HgCu2Bi (Pmmn)

This crystal was derived from InAu2Bi (Pmmn; itself a constructed crystal) by replacing Au by Cu, then replacing In by Hg.

We optimised the atoms and lattice with plane-wave r2SCAN, keeping the symmetry. For comparison we relaxed it with the hybrid HSE06, PBEsol and the machine-learned potential PET-OMat-S.

Computing times, on virtual CPUs of a shared Intel Xeon server
Method | k-points | One run
r2SCAN | 9×8×5 | 2.5 min on 1 CPU
PBEsol | 9×8×5 | 72 s on 1 CPU
r2SCAN+SOC | 9×8×5 | 4.7 min on 4 CPUs
HSE06 | 7×7×4 | 1.8 min on 6 CPUs
PET-OMat-S | n/a | 1.1 s on 1 CPU
One run is the wall time to compute the 8-atom cell from scratch, at fixed geometry with those k-points, plus any analysis of its bands, orbitals and charges, which differs between methods.

HSE06 tends to make a metal's bands too wide and its moments too large, so a GGA is often nearer to measurement. The density of states is a broadened average over interpolated bands, and can be 20% or more from the value at the Fermi level itself.

The crystal is orthorhombic, Pmmn (No. 59, origin choice 1), with a = 4.277 Å, b = 5.106 Å, c = 7.228 Å. Its sites are Hg 2a (0, 0, 0.918); Cu 4e (0, 0.254, 0.244); Bi 2b (1/2, 0, 0.409).

Property | Method and value
Formation energy (eV/atom) | r2SCAN gives 0.164, HSE06 gives 0.100, PBEsol gives 0.131, PET-OMat-S gives 0.168
Volume per atom (Å³) | r2SCAN gives 19.73, HSE06 gives 20.13, PBEsol gives 19.21, PET-OMat-S gives 20.42
Bulk modulus (GPa) | PBEsol gives 86
Density of states at E_F (states/eV per atom) | r2SCAN gives 0.33, HSE06 gives 0.27, PBEsol gives 0.34
Highest phonon at Γ (cm⁻¹) | r2SCAN gives 201, HSE06 gives 184, PBEsol gives 215, PET-OMat-S gives 203

It has no band gap in r2SCAN. It has none in HSE06 either.

At 0 K, r2SCAN finds no imaginary vibration at the zone centre, though PET-OMat-S finds almost no stiffness against one strain. In r2SCAN it is unstable against its elements.